Relaxed structures: Cmcm CaPtO3(001) on P42/mnm SnO2(100)

4 cells of CaPtO3(001) on 4 of SnO2(100), with [100] along [001]; the film is strained by +2.0% and −3.5% in the plane and +1.1% along its normal. The learned potential PET-MAD placed the film on the substrate, for up to three pairs of terminations. DFT then relaxed up to 6 Å on each side of the interface, with the rest of the substrate held and the rest of the film rigid, and the same atoms of each slab alone.

The interface (24 Ca, 136 O, 24 Pt and 32 Sn atoms), relaxed in r2SCAN+rVV10:
216
Lattice="-6.4097 0 0 -3.2048 -9.5039 0 0 0 56" pbc="T T F"
O -6.411 -7.779 7.11
O -3.206 -7.779 7.11
O -6.411 -3.027 7.11
O -3.206 -3.027 7.11
Sn -8.013 -7.183 8.144
Sn -4.808 -7.183 8.144
Sn -4.808 -2.431 8.144
Sn -1.603 -2.431 8.144
O -6.41 -6.079 9.004
O -3.205 -6.079 9.004
O -6.41 -1.327 9.004
O -3.205 -1.327 9.004
O -8.013 -8.531 9.661
O -4.809 -8.531 9.661
O -4.809 -3.779 9.661
O -1.604 -3.779 9.661
Sn -6.411 -9.499 10.546
Sn -3.206 -9.499 10.546
Sn -6.411 -4.747 10.546
Sn -3.206 -4.747 10.546
O -8.013 -5.681 11.454
O -4.809 -5.681 11.454
O -4.809 -0.93 11.454
O -1.604 -0.93 11.454
O -6.41 -8.053 12.005
O -3.205 -8.053 12.005
O -6.41 -3.301 12.005
O -3.205 -3.301 12.005
Sn -8.012 -7.128 12.918
Sn -4.807 -7.128 12.918
Sn -4.807 -2.376 12.918
Sn -1.602 -2.376 12.918
O -6.41 -6.204 13.842
O -3.205 -6.204 13.842
O -6.41 -1.452 13.842
O -3.205 -1.452 13.842
O -8.012 -8.58 14.37
O -4.807 -8.58 14.37
O -4.807 -3.828 14.37
O -1.602 -3.828 14.37
Sn -6.41 -4.752 15.294
Sn -3.205 -4.752 15.294
Sn -3.205 0 15.294
Sn 0 0 15.294
O -8.012 -5.676 16.218
O -4.807 -5.676 16.218
O -4.807 -0.923 16.218
O -1.602 -0.923 16.218
O -6.41 -8.052 16.746
O -3.205 -8.052 16.746
O -6.41 -3.3 16.746
O -3.205 -3.3 16.746
Sn -8.012 -7.128 17.67
Sn -4.807 -7.128 17.67
Sn -4.807 -2.376 17.67
Sn -1.602 -2.376 17.67
O -6.41 -6.204 18.593
O -3.205 -6.204 18.593
O -6.41 -1.452 18.593
O -3.205 -1.452 18.593
O -8.012 -8.58 19.122
O -4.807 -8.58 19.122
O -4.807 -3.828 19.122
O -1.602 -3.828 19.122
Sn -6.41 -4.752 20.046
Sn -3.205 -4.752 20.046
Sn -3.205 0 20.046
Sn 0 0 20.046
O -8.012 -5.714 20.918
O -4.806 -0.93 20.92
O -4.803 -5.648 21.005
O -1.606 -0.935 20.982
O -6.364 -8.073 21.538
O -3.223 -8.066 21.529
O -6.452 -3.32 21.513
O -3.182 -3.319 21.512
Sn -4.808 -2.397 22.327
Sn -8.002 -7.171 22.373
Sn -4.788 -7.05 22.491
Sn -1.623 -2.357 22.49
O -6.338 -1.428 23.244
O -6.5 -6.184 23.314
O -3.09 -6.174 23.336
O -3.293 -1.416 23.308
O -7.979 -8.631 23.949
O -4.728 -8.484 23.923
O -1.638 -3.87 23.922
O -4.85 -3.721 23.887
Sn -6.301 -9.441 24.793
Sn -6.341 -4.775 24.81
Sn -3.297 -4.722 24.826
Sn -6.435 -0.11 24.757
O -4.822 -5.997 25.224
O -1.595 -1.256 25.223
O -7.512 -4.414 26.36
O -9.006 -8.877 26.455
O -4.014 -3.851 26.499
O -5.945 -8.646 26.562
Ca -4.205 -7.242 26.935
Ca -2.313 -2.442 26.936
O -2.598 -5.957 28.027
O -4.141 -1.166 27.997
O -5.71 -5.939 28.057
O -0.985 -1.168 28.125
Pt -5.823 -9.447 28.436
Pt -7.34 -4.811 28.371
Pt -4.146 -4.688 28.395
Pt -5.77 -0.007 28.403
O -7.418 -8.28 28.841
O -5.793 -3.531 28.768
O -4.16 -8.299 28.908
O -2.499 -3.56 28.863
Ca -2.55 -7.1 30.233
O -7.354 -5.479 30.243
O -4.178 -5.486 30.232
Ca -4.162 -2.367 30.226
Ca -0.926 -2.366 30.238
O -5.732 -0.743 30.25
Ca -5.777 -7.104 30.258
O -2.555 -0.755 30.256
O -7.357 -8.222 31.789
O -4.154 -8.222 31.79
O -5.753 -3.47 31.778
O -2.554 -3.47 31.781
Pt -8.959 -9.461 32.1
Pt -5.756 -9.466 32.101
Pt -7.358 -4.705 32.098
Pt -4.154 -4.71 32.095
O -5.756 -5.949 32.433
O -2.551 -5.949 32.433
O -4.153 -1.197 32.433
O -0.948 -1.197 32.433
O -8.96 -8.686 33.949
O -5.756 -8.686 33.949
Ca -7.358 -7.071 33.95
Ca -4.153 -7.071 33.95
O -7.358 -3.934 33.949
O -4.153 -3.934 33.949
Ca -5.756 -2.319 33.95
Ca -2.551 -2.319 33.95
O -5.756 -5.949 35.466
O -2.551 -5.949 35.466
O -4.153 -1.197 35.466
O -0.949 -1.197 35.466
Pt -8.961 -9.46 35.809
Pt -5.756 -9.46 35.809
Pt -7.358 -4.708 35.809
Pt -4.154 -4.708 35.809
O -7.359 -8.218 36.152
O -4.154 -8.218 36.152
O -5.756 -3.466 36.152
O -2.551 -3.466 36.152
Ca -5.756 -7.095 37.668
Ca -2.551 -7.095 37.668
O -7.358 -5.481 37.667
O -4.153 -5.481 37.667
Ca -4.153 -2.343 37.668
Ca -0.948 -2.343 37.668
O -5.755 -0.729 37.667
O -2.55 -0.729 37.667
O -7.358 -8.218 39.184
O -4.153 -8.218 39.184
O -5.756 -3.466 39.184
O -2.551 -3.466 39.184
Pt -8.961 -9.459 39.527
Pt -5.756 -9.459 39.527
Pt -7.358 -4.707 39.527
Pt -4.153 -4.707 39.527
O -5.756 -5.949 39.87
O -2.551 -5.949 39.87
O -4.153 -1.197 39.87
O -0.948 -1.197 39.87
O -8.96 -8.686 41.386
O -5.756 -8.686 41.386
Ca -7.358 -7.071 41.386
Ca -4.153 -7.071 41.386
O -7.358 -3.934 41.386
O -4.153 -3.934 41.386
Ca -5.756 -2.319 41.386
Ca -2.551 -2.319 41.386
O -5.756 -5.949 42.902
O -2.551 -5.949 42.902
O -4.153 -1.197 42.902
O -0.949 -1.197 42.902
Pt -8.961 -9.46 43.245
Pt -5.756 -9.46 43.245
Pt -7.358 -4.708 43.245
Pt -4.154 -4.708 43.245
O -7.356 -8.226 43.584
O -4.157 -8.223 43.574
O -5.754 -3.474 43.584
O -2.554 -3.471 43.574
Ca -5.769 -7.103 45.148
Ca -2.531 -7.125 45.105
O -7.37 -5.464 45.081
O -4.15 -5.517 45.067
Ca -4.166 -2.351 45.148
Ca -0.929 -2.373 45.105
O -2.548 -0.765 45.067
O -5.767 -0.712 45.081
O -4.148 -8.263 46.603
O -2.545 -3.511 46.603
O -7.294 -8.238 46.658
O -5.691 -3.486 46.658
Pt -4.112 -4.761 46.917
Pt -2.51 -0.009 46.917
Pt -8.922 -9.441 46.973
Pt -7.32 -4.689 46.973
O -5.759 -5.945 47.273
O -2.507 -5.921 47.257
O -4.157 -1.193 47.273
O -0.905 -1.169 47.257
Ca -7.621 -7.054 48.639
Ca -6.018 -2.302 48.639
O -8.76 -9.012 48.889
O -7.157 -4.26 48.889

The strained slab of Cmcm CaPtO3(001) alone (24 Ca, 72 O and 24 Pt atoms), relaxed in r2SCAN+rVV10:
120
Lattice="-6.4097 0 0 -3.2048 -9.5039 0 0 0 35.84" pbc="T T F"
O -5.518 -8.984 6.718
O -3.916 -4.233 6.718
Ca -4.335 -7.07 6.971
Ca -2.733 -2.318 6.971
O -5.684 -5.914 8.298
O -2.536 -5.943 8.311
O -4.081 -1.161 8.298
O -0.934 -1.191 8.311
Pt -5.695 -9.44 8.61
Pt -4.093 -4.688 8.61
Pt -8.891 -9.5 8.676
Pt -7.288 -4.748 8.676
O -7.331 -8.258 8.951
O -4.074 -8.236 8.956
O -5.728 -3.506 8.951
O -2.472 -3.485 8.956
Ca -2.555 -7.099 10.435
Ca -0.953 -2.347 10.435
Ca -5.733 -7.123 10.468
O -7.358 -5.527 10.526
O -4.158 -5.48 10.504
Ca -4.131 -2.371 10.468
O -5.755 -0.775 10.525
O -2.556 -0.728 10.504
O -7.356 -8.236 11.992
O -4.144 -8.236 11.993
O -5.753 -3.484 11.992
O -2.542 -3.484 11.993
Pt -8.953 -9.463 12.342
Pt -5.75 -9.474 12.345
Pt -7.351 -4.711 12.342
Pt -4.147 -4.722 12.345
O -5.749 -5.953 12.68
O -2.544 -5.953 12.68
O -4.146 -1.201 12.68
O -0.941 -1.201 12.68
O -8.953 -8.69 14.196
O -5.749 -8.69 14.196
Ca -7.351 -7.075 14.197
Ca -4.146 -7.075 14.197
O -7.351 -3.938 14.196
O -4.146 -3.938 14.196
Ca -5.749 -2.323 14.197
Ca -2.544 -2.323 14.197
O -5.749 -5.953 15.713
O -2.544 -5.953 15.713
O -4.146 -1.201 15.713
O -0.941 -1.201 15.713
Pt -8.954 -9.463 16.056
Pt -5.749 -9.463 16.056
Pt -7.351 -4.712 16.056
Pt -4.147 -4.712 16.056
O -7.352 -8.222 16.399
O -4.147 -8.222 16.399
O -5.749 -3.47 16.399
O -2.544 -3.47 16.399
Ca -5.749 -7.099 17.915
Ca -2.544 -7.099 17.915
O -7.351 -5.485 17.915
O -4.146 -5.485 17.915
Ca -4.146 -2.347 17.915
Ca -0.941 -2.347 17.915
O -5.748 -0.733 17.915
O -2.543 -0.733 17.915
O -7.351 -8.222 19.431
O -4.146 -8.222 19.431
O -5.749 -3.47 19.431
O -2.544 -3.47 19.431
Pt -8.954 -9.463 19.774
Pt -5.749 -9.463 19.774
Pt -7.351 -4.712 19.774
Pt -4.146 -4.712 19.774
O -5.749 -5.953 20.117
O -2.544 -5.953 20.117
O -4.146 -1.201 20.117
O -0.941 -1.201 20.117
O -8.953 -8.69 21.633
O -5.749 -8.69 21.633
Ca -7.351 -7.075 21.633
Ca -4.146 -7.075 21.633
O -7.351 -3.938 21.633
O -4.146 -3.938 21.633
Ca -5.749 -2.323 21.633
Ca -2.544 -2.323 21.633
O -5.749 -5.953 23.15
O -2.544 -5.953 23.15
O -4.146 -1.201 23.15
O -0.941 -1.201 23.15
Pt -8.954 -9.463 23.492
Pt -5.749 -9.463 23.492
Pt -7.351 -4.712 23.492
Pt -4.147 -4.712 23.492
O -7.349 -8.23 23.831
O -4.15 -8.227 23.821
O -5.747 -3.478 23.831
O -2.547 -3.475 23.821
O -7.363 -5.468 25.328
O -4.143 -5.521 25.314
O -2.541 -0.769 25.314
O -5.76 -0.716 25.328
Ca -5.762 -7.107 25.395
Ca -2.524 -7.129 25.352
Ca -4.159 -2.355 25.395
Ca -0.922 -2.377 25.352
O -4.141 -8.267 26.85
O -7.287 -8.242 26.905
O -5.684 -3.49 26.905
O -2.538 -3.515 26.85
Pt -8.915 -9.444 27.22
Pt -4.105 -4.765 27.164
Pt -7.313 -4.693 27.22
Pt -2.503 -0.013 27.164
O -5.752 -5.949 27.52
O -2.5 -5.925 27.504
O -4.15 -1.197 27.52
O -0.898 -1.173 27.504
Ca -7.614 -7.058 28.887
Ca -6.011 -2.306 28.887
O -8.753 -9.016 29.136
O -7.15 -4.264 29.136
